Relaxed structures: P63/mmc Cr2AlC(10-10) on P6/mmm NdGa2(10-11)

4 cells of Cr2AlC(10-10) on 6 of NdGa2(10-11), with [1-210] along [10-1-2]; the film is strained by +0.7% and −0.1% in the plane and +0.4% along its normal. The learned potential PET-MAD placed the film on the substrate, for up to three pairs of terminations. DFT then relaxed up to 6 Å on each side of the interface, with the rest of the substrate held and the rest of the film rigid, and the same atoms of each slab alone.

The interface (40 Al, 40 C, 80 Cr, 60 Ga and 30 Nd atoms), relaxed in r2SCAN+rVV10:
250
Lattice="0 11.2889 0 -12.696 0 0 0 0 40.32" pbc="T T F"
Ga -10.586 3.839 7.229
Ga -6.354 3.839 7.229
Ga -2.123 3.839 7.229
Ga -8.47 9.483 7.229
Ga -4.239 9.483 7.229
Ga -0.006 9.483 7.229
Nd -8.469 1.673 7.45
Nd -4.237 1.673 7.45
Nd -0.005 1.673 7.45
Nd -10.585 7.317 7.45
Nd -6.353 7.317 7.45
Nd -2.121 7.317 7.45
Ga -8.47 4.878 7.959
Ga -4.238 4.878 7.959
Ga -0.006 4.878 7.959
Ga -10.586 10.523 7.959
Ga -6.354 10.523 7.959
Ga -2.122 10.523 7.959
Ga -10.585 1.019 9.749
Ga -6.354 1.019 9.749
Ga -2.122 1.019 9.749
Ga -8.47 6.664 9.749
Ga -4.237 6.664 9.749
Ga -0.006 6.664 9.749
Nd -10.574 4.206 10.431
Nd -6.342 4.206 10.431
Nd -2.11 4.206 10.431
Nd -12.69 9.851 10.431
Nd -8.458 9.851 10.431
Nd -4.226 9.851 10.431
Ga -8.47 1.763 10.788
Ga -4.237 1.763 10.788
Ga -0.006 1.763 10.788
Ga -10.585 7.407 10.788
Ga -6.354 7.407 10.788
Ga -2.122 7.407 10.788
Ga -8.464 3.31 12.732
Ga -4.232 3.31 12.732
Ga 0 3.31 12.732
Ga -10.58 8.955 12.732
Ga -6.348 8.955 12.732
Ga -2.116 8.955 12.732
Nd -10.58 0.885 13.197
Nd -6.348 0.885 13.197
Nd -2.116 0.885 13.197
Nd -8.464 6.529 13.197
Nd -4.232 6.529 13.197
Nd 0 6.529 13.197
Ga -10.58 4.104 13.662
Ga -6.348 4.104 13.662
Ga -2.116 4.104 13.662
Ga -8.464 9.748 13.662
Ga -4.232 9.748 13.662
Ga 0 9.748 13.662
Ga -8.478 0.079 15.426
Ga -6.308 5.748 15.391
Ga -4.138 0.103 15.54
Ga -0.057 0.13 15.532
Ga -10.664 5.682 15.543
Ga -2.071 5.622 15.584
Nd -10.635 8.894 15.94
Nd -6.302 8.879 15.901
Nd -8.418 3.194 15.969
Nd -2.116 8.882 16.022
Nd -4.244 3.242 16.066
Nd -12.682 3.274 16.074
Ga -0.034 6.752 16.267
Ga -6.296 0.779 16.43
Ga -8.479 6.361 16.366
Ga -4.179 6.497 16.426
Ga -10.637 0.918 16.46
Ga -2.084 0.776 16.828
Ga -8.468 8.125 17.983
Ga -9.699 4.815 18.281
Ga -6.472 2.335 18.381
Nd -6.28 5.576 18.418
Ga -4.188 8.042 18.353
Nd -8.493 11.179 18.376
Ga -2.132 2.802 18.453
Ga -10.52 2.402 18.613
Ga -6.317 9.033 19.007
Ga -10.627 8.955 19.082
Nd -12.332 6.355 19.246
Ga -1.828 8.649 19.155
Nd -4.22 11.256 19.15
Nd -12.63 0.096 19.253
Ga -4.479 3.199 19.578
Al -8.326 3.191 20.022
Nd -3.005 5.807 20.201
Al -8.457 6.143 20.336
Al -8.386 8.846 20.492
Ga -0.78 3.135 20.561
Al -8.351 0.42 21.03
Cr -10.381 4.661 21.049
Cr -10.412 1.839 21.073
Cr -6.279 1.823 21.054
Cr -6.281 4.604 21.183
Cr -6.239 7.447 21.161
Ga -2.041 10.081 21.219
Cr -10.394 10.233 21.243
Cr -6.369 10.196 21.242
Cr -10.432 7.534 21.259
C -5.18 0.377 21.648
C -11.565 0.407 21.664
C -11.512 3.249 21.731
C -5.118 6.024 21.737
C -11.573 6.057 21.685
C -5.138 3.204 21.75
C -5.126 8.842 21.781
C -11.643 8.884 21.773
Cr -12.604 4.647 22.511
Cr -12.573 1.804 22.567
Cr -4.21 1.784 22.636
Cr -12.627 7.461 22.608
Cr -12.58 10.311 22.607
Cr -4.191 10.291 22.609
Cr -4.173 4.611 22.704
Al -8.413 4.675 22.678
Cr -4.148 7.441 22.69
Al -8.397 2.046 22.814
Al -8.363 7.43 22.772
Al -8.397 10.125 22.939
Al -2.038 3.203 23.241
Al -2.038 0.444 23.316
Al -2.038 6.015 23.333
Cr -10.469 0.415 23.438
Cr -6.315 0.397 23.412
Cr -6.25 6.041 23.447
Cr -10.536 3.25 23.45
Cr -6.272 3.231 23.463
Cr -10.545 6.045 23.45
Cr -6.256 8.85 23.493
Al -2.044 8.831 23.452
Cr -10.537 8.854 23.515
C -11.58 1.82 24.233
C -5.217 1.804 24.245
C -11.626 4.638 24.233
C -5.197 4.626 24.28
C -11.644 7.448 24.25
C -5.172 7.451 24.275
C -11.583 10.293 24.258
C -5.211 10.288 24.257
Cr -12.637 0.412 25.057
Al -8.399 0.427 25.131
Cr -4.158 0.398 25.073
Cr -12.661 3.222 25.06
Cr -4.144 3.207 25.104
Al -8.402 3.264 25.141
Cr -12.672 6.029 25.076
Al -8.405 6.03 25.11
Cr -4.136 6.035 25.104
Cr -12.665 8.878 25.095
Cr -4.139 8.882 25.108
Al -8.401 8.817 25.18
Al -2.05 1.811 25.841
Al -2.054 4.615 25.839
Al -2.05 10.299 25.848
Cr -10.513 1.819 25.875
Cr -6.295 1.808 25.881
Cr -10.528 4.637 25.868
Cr -6.293 4.634 25.888
Cr -10.526 7.447 25.878
Cr -6.288 7.449 25.889
Al -2.053 7.446 25.875
Cr -10.508 10.281 25.889
Cr -6.299 10.277 25.88
C -11.579 0.399 26.71
C -5.231 0.399 26.71
C -11.579 3.221 26.71
C -5.231 3.221 26.71
C -11.579 6.043 26.71
C -5.231 6.043 26.71
C -11.579 8.865 26.71
C -5.231 8.866 26.71
Cr -12.651 1.807 27.506
Al -8.402 1.815 27.532
Cr -4.16 1.813 27.503
Cr -12.651 4.629 27.506
Al -8.402 4.637 27.532
Cr -4.16 4.635 27.503
Cr -12.651 7.451 27.506
Al -8.402 7.46 27.532
Cr -4.16 7.457 27.503
Cr -12.651 10.274 27.506
Al -8.402 10.282 27.532
Cr -4.16 10.28 27.503
Cr -10.482 0.401 28.306
Cr -6.328 0.397 28.306
Al -2.053 0.403 28.289
Cr -10.482 3.224 28.306
Cr -6.328 3.219 28.306
Al -2.053 3.225 28.289
Cr -10.482 6.046 28.306
Cr -6.328 6.041 28.306
Al -2.053 6.047 28.289
Cr -10.482 8.868 28.306
Cr -6.328 8.863 28.306
Al -2.053 8.869 28.289
C -11.547 1.813 29.125
C -5.263 1.809 29.127
C -11.547 4.635 29.125
C -5.263 4.632 29.127
C -11.547 7.457 29.125
C -5.263 7.454 29.127
C -11.547 10.28 29.125
C -5.263 10.276 29.127
Cr -12.63 0.403 29.942
Cr -4.174 0.399 29.936
Cr -12.63 3.226 29.942
Cr -4.174 3.222 29.936
Cr -12.63 6.048 29.942
Cr -4.174 6.044 29.936
Cr -12.63 8.87 29.942
Cr -4.174 8.866 29.936
Al -8.403 0.405 30.082
Al -8.403 3.227 30.082
Al -8.403 6.049 30.082
Al -8.403 8.871 30.082
Cr -10.559 1.813 30.724
Cr -6.247 1.811 30.728
Al -2.049 1.816 30.663
Cr -10.559 4.635 30.724
Cr -6.247 4.633 30.728
Al -2.049 4.638 30.663
Cr -10.559 7.457 30.724
Cr -6.247 7.455 30.728
Al -2.049 7.46 30.663
Cr -10.559 10.28 30.724
Cr -6.247 10.277 30.728
Al -2.049 10.283 30.663
C -11.495 0.401 31.675
C -5.304 0.401 31.675
C -11.495 3.223 31.675
C -5.304 3.223 31.675
C -11.495 6.045 31.675
C -5.304 6.045 31.675
C -11.495 8.868 31.675
C -5.304 8.867 31.675
Cr -4.099 1.812 32.118
Cr -0.005 1.812 32.119
Cr -4.099 4.634 32.118
Cr -0.005 4.634 32.119
Cr -4.099 7.456 32.118
Cr -0.005 7.457 32.119
Cr -4.099 10.278 32.118
Cr -0.005 10.279 32.119
Al -2.052 0.403 33.009
Al -2.052 3.225 33.009
Al -2.052 6.047 33.009
Al -2.052 8.87 33.009

The strained slab of P63/mmc Cr2AlC(10-10) alone (40 Al, 40 C and 80 Cr atoms), relaxed in r2SCAN+rVV10:
160
Lattice="0 11.2889 0 -12.696 0 0 0 0 25.92" pbc="T T F"
Al -8.396 0.376 6.553
Al -8.396 3.198 6.553
Al -8.396 6.021 6.553
Al -8.396 8.843 6.553
Cr -10.4 1.787 7.516
Cr -6.391 1.787 7.516
Cr -10.4 4.609 7.516
Cr -6.391 4.609 7.516
Cr -10.4 7.432 7.516
Cr -6.391 7.431 7.516
Cr -10.4 10.254 7.516
Cr -6.391 10.254 7.515
C -11.605 0.376 7.959
C -5.186 0.376 7.958
C -11.605 3.198 7.959
C -5.186 3.198 7.959
C -11.605 6.021 7.959
C -5.186 6.02 7.958
C -11.605 8.843 7.959
C -5.186 8.843 7.959
Cr -12.562 1.787 8.891
Cr -4.229 1.787 8.892
Cr -12.562 4.609 8.891
Cr -4.229 4.609 8.892
Cr -12.562 7.431 8.891
Cr -4.229 7.432 8.892
Cr -12.562 10.253 8.892
Cr -4.229 10.254 8.892
Al -8.396 1.788 9.024
Al -8.396 4.61 9.024
Al -8.396 7.432 9.024
Al -8.396 10.254 9.024
Al -2.048 0.376 9.508
Al -2.048 3.199 9.508
Al -2.048 6.021 9.508
Al -2.048 8.843 9.508
Cr -10.511 0.376 9.732
Cr -6.281 0.376 9.731
Cr -10.511 3.198 9.733
Cr -6.281 3.199 9.731
Cr -10.511 6.02 9.732
Cr -6.281 6.021 9.731
Cr -10.511 8.842 9.733
Cr -6.281 8.843 9.732
C -11.611 1.787 10.521
C -5.182 1.787 10.521
C -11.611 4.609 10.521
C -5.182 4.609 10.521
C -11.611 7.431 10.521
C -5.182 7.432 10.521
C -11.611 10.253 10.521
C -5.182 10.254 10.521
Cr -12.664 0.375 11.354
Al -8.396 0.377 11.383
Cr -4.128 0.376 11.353
Cr -12.664 3.197 11.354
Al -8.396 3.199 11.383
Cr -4.128 3.198 11.353
Cr -12.664 6.02 11.354
Al -8.396 6.021 11.383
Cr -4.128 6.02 11.353
Cr -12.664 8.842 11.354
Al -8.396 8.844 11.383
Cr -4.128 8.843 11.353
Cr -10.507 1.787 12.144
Cr -6.286 1.787 12.143
Al -2.048 1.787 12.091
Cr -10.507 4.609 12.144
Cr -6.286 4.609 12.143
Al -2.048 4.61 12.091
Cr -10.507 7.431 12.144
Cr -6.286 7.431 12.143
Al -2.048 7.432 12.091
Cr -10.507 10.253 12.144
Cr -6.286 10.253 12.143
Al -2.048 10.254 12.091
C -11.571 0.375 12.965
C -5.223 0.375 12.965
C -11.571 3.197 12.965
C -5.223 3.197 12.965
C -11.571 6.02 12.965
C -5.223 6.02 12.965
C -11.571 8.842 12.965
C -5.223 8.842 12.965
Cr -12.643 1.784 13.762
Al -8.394 1.792 13.787
Cr -4.152 1.79 13.759
Cr -12.643 4.606 13.762
Al -8.394 4.614 13.787
Cr -4.152 4.612 13.759
Cr -12.643 7.428 13.762
Al -8.394 7.436 13.787
Cr -4.152 7.434 13.759
Cr -12.643 10.25 13.762
Al -8.394 10.258 13.787
Cr -4.152 10.256 13.759
Al -2.044 0.379 14.544
Al -2.044 3.201 14.544
Al -2.044 6.023 14.544
Al -2.044 8.846 14.544
Cr -10.473 0.378 14.561
Cr -6.319 0.373 14.562
Cr -10.473 3.2 14.561
Cr -6.319 3.195 14.562
Cr -10.473 6.022 14.561
Cr -6.319 6.018 14.562
Cr -10.473 8.844 14.561
Cr -6.319 8.84 14.562
C -11.538 1.79 15.38
C -5.255 1.786 15.383
C -11.538 4.612 15.38
C -5.255 4.608 15.383
C -11.538 7.434 15.38
C -5.255 7.43 15.383
C -11.538 10.256 15.38
C -5.255 10.252 15.383
Cr -12.622 0.38 16.197
Cr -4.165 0.376 16.192
Cr -12.622 3.202 16.197
Cr -4.165 3.198 16.192
Cr -12.622 6.024 16.197
Cr -4.165 6.02 16.192
Cr -12.622 8.847 16.197
Cr -4.165 8.842 16.192
Al -8.395 0.381 16.337
Al -8.395 3.203 16.337
Al -8.395 6.025 16.337
Al -8.395 8.848 16.337
Al -2.04 1.792 16.919
Al -2.04 4.615 16.919
Al -2.04 7.437 16.919
Al -2.04 10.259 16.919
Cr -10.55 1.789 16.979
Cr -6.239 1.787 16.984
Cr -10.55 4.612 16.979
Cr -6.239 4.609 16.984
Cr -10.55 7.434 16.979
Cr -6.239 7.431 16.984
Cr -10.55 10.256 16.979
Cr -6.239 10.254 16.984
C -11.486 0.377 17.931
C -5.296 0.377 17.931
C -11.486 3.2 17.931
C -5.296 3.2 17.931
C -11.486 6.022 17.931
C -5.296 6.022 17.931
C -11.486 8.844 17.931
C -5.296 8.844 17.931
Cr -12.692 1.789 18.374
Cr -4.09 1.788 18.373
Cr -12.692 4.611 18.374
Cr -4.09 4.611 18.373
Cr -12.692 7.433 18.374
Cr -4.09 7.433 18.373
Cr -12.692 10.255 18.374
Cr -4.09 10.255 18.373
Al -2.043 0.379 19.264
Al -2.043 3.201 19.264
Al -2.043 6.024 19.264
Al -2.043 8.846 19.264
